Relaxed structures from a DFT study of the reaction Si2H6* → SiH3SiH2* + H* on Si-terminated tetragonal MoSi2(112) precovered with 4.0 N(CH3)2 per nm²

They can include metastable forms and reference structures, such as a clean host or a free molecule. Learned potentials proposed many of the starting structures, and made any amorphous part.

A slab (C10H30Mo24N5Si60), relaxed in rev-vdW-DF2 with the first 48 atoms held:
129
Lattice="12.8556 0 0 -3.222 9.6417 0 0 0 30" pbc="T T F"
Si 3.178 3.18 6
Si 9.606 3.18 6
Si -0.039 6.394 6
Si 6.389 6.394 6
Si 3.172 9.608 6
Si 9.6 9.608 6
Si 5.609 2.397 6.673
Si 12.036 2.397 6.673
Si 2.392 5.611 6.673
Si 8.82 5.611 6.673
Si -0.825 8.825 6.673
Si 5.603 8.825 6.673
Mo 1.581 1.583 7.321
Mo 8.009 1.583 7.321
Mo 4.793 4.797 7.321
Mo 11.22 4.797 7.321
Mo 1.576 8.011 7.321
Mo 8.004 8.011 7.321
Si 3.982 0.769 7.968
Si 10.41 0.769 7.968
Si 0.765 3.983 7.968
Si 7.193 3.983 7.968
Si 3.977 7.197 7.968
Si 10.404 7.197 7.968
Si 3.196 3.199 8.641
Si 9.624 3.199 8.641
Si -0.02 6.413 8.641
Si 6.407 6.413 8.641
Si 3.191 9.627 8.641
Si 9.619 9.627 8.641
Mo 5.597 2.385 9.289
Mo 12.024 2.385 9.289
Mo 2.38 5.599 9.289
Mo 8.808 5.599 9.289
Mo -0.836 8.813 9.289
Mo 5.591 8.813 9.289
Si 1.57 1.571 9.937
Si 7.997 1.571 9.937
Si 4.781 4.785 9.937
Si 11.209 4.785 9.937
Si 1.564 7.999 9.937
Si 7.992 7.999 9.937
Si 4 0.787 10.609
Si 10.428 0.787 10.609
Si 0.784 4.001 10.609
Si 7.212 4.001 10.609
Si 3.995 7.215 10.609
Si 10.423 7.215 10.609
Mo 3.199 3.192 11.247
Mo 6.409 6.412 11.249
Mo 9.622 3.196 11.251
Mo -0.026 6.417 11.252
Mo 3.193 9.626 11.255
Mo 9.623 9.622 11.258
Si 8.826 5.624 11.846
Si 5.615 2.399 11.865
Si 12.037 2.408 11.871
Si 2.399 5.616 11.864
Si -0.826 8.835 11.881
Si 5.606 8.834 11.87
Si 11.23 4.774 12.745
Si 1.59 8.002 12.745
Si 7.996 8.015 12.746
Si 1.593 1.567 12.758
Si 8.008 1.571 12.767
Si 4.787 4.773 12.754
Mo 4.026 0.796 13.148
Mo 10.442 0.797 13.129
Mo 0.803 4.013 13.126
Mo 7.227 4.014 13.146
Mo 4 7.207 13.122
Mo 10.431 7.227 13.16
Si 3.187 3.131 13.829
Si -0.004 6.35 13.823
Si 6.372 6.368 13.821
Si 3.203 9.553 13.845
Si 9.611 9.577 13.848
Si 9.623 3.11 13.85
Si 8.968 5.54 14.289
Si -0.595 2.34 14.466
Si 5.749 2.373 14.486
Si 2.617 5.505 14.486
Si -0.531 8.692 14.504
Si 5.779 8.729 14.486
N 5.798 2.393 16.226
N -0.788 2.495 16.195
H -0.092 4.478 16.23
N 2.611 5.522 16.228
N 5.86 8.729 16.237
H 2.154 1.136 16.271
H 7.048 4.082 16.299
H 7.38 7.274 16.35
H 3.011 7.584 16.253
N -0.713 8.698 16.251
H 11.157 0.609 16.447
H 7.801 0.747 16.433
H 4.625 0.655 16.464
H 2.201 3.474 16.52
H -0.512 6.626 16.558
C -0.772 3.821 16.789
H 11.071 4.28 16.779
H 0.813 0.154 16.917
C 1.918 0.239 16.861
C 11.215 1.589 16.939
H 10.182 1.99 17.01
C 6.506 3.411 16.981
C 2.884 6.748 16.956
H -2.122 7.272 16.994
C -1.032 7.491 16.992
C 6.646 7.777 16.997
C 5.034 9.598 17.049
C 5.071 1.459 17.067
C 2.531 4.357 17.087
H 3.516 4.133 17.543
H 6.018 6.997 17.477
H 4.262 1.968 17.624
H 5.807 4.022 17.587
H 3.808 6.657 17.559
H 2.051 6.993 17.645
H 4.219 9.042 17.552
H 7.236 2.951 17.677
H 8.856 0.442 17.842
H 5.747 1 17.814
H -0.436 3.767 17.84
H 7.207 8.294 17.801
H 2.302 0.379 17.889
H 1.813 4.523 17.912
H 11.598 1.456 17.969
H -0.702 7.598 18.042
